Relaxed crystal structures

V9Mo (Cmmm), relaxed in r2SCAN:
{"group": "Cmmm", "cell": {"a": 3.026, "b": 4.358, "c": 20.462}, "sites": [["Mo", "2a", 0, 0, 0], ["V", "4l", 0, 0.5, 0.1055], ["V", "4k", 0, 0, 0.2042], ["V", "4l", 0, 0.5, 0.3028], ["V", "4k", 0, 0, 0.4013], ["V", "2c", 0.5, 0, 0.5]]}
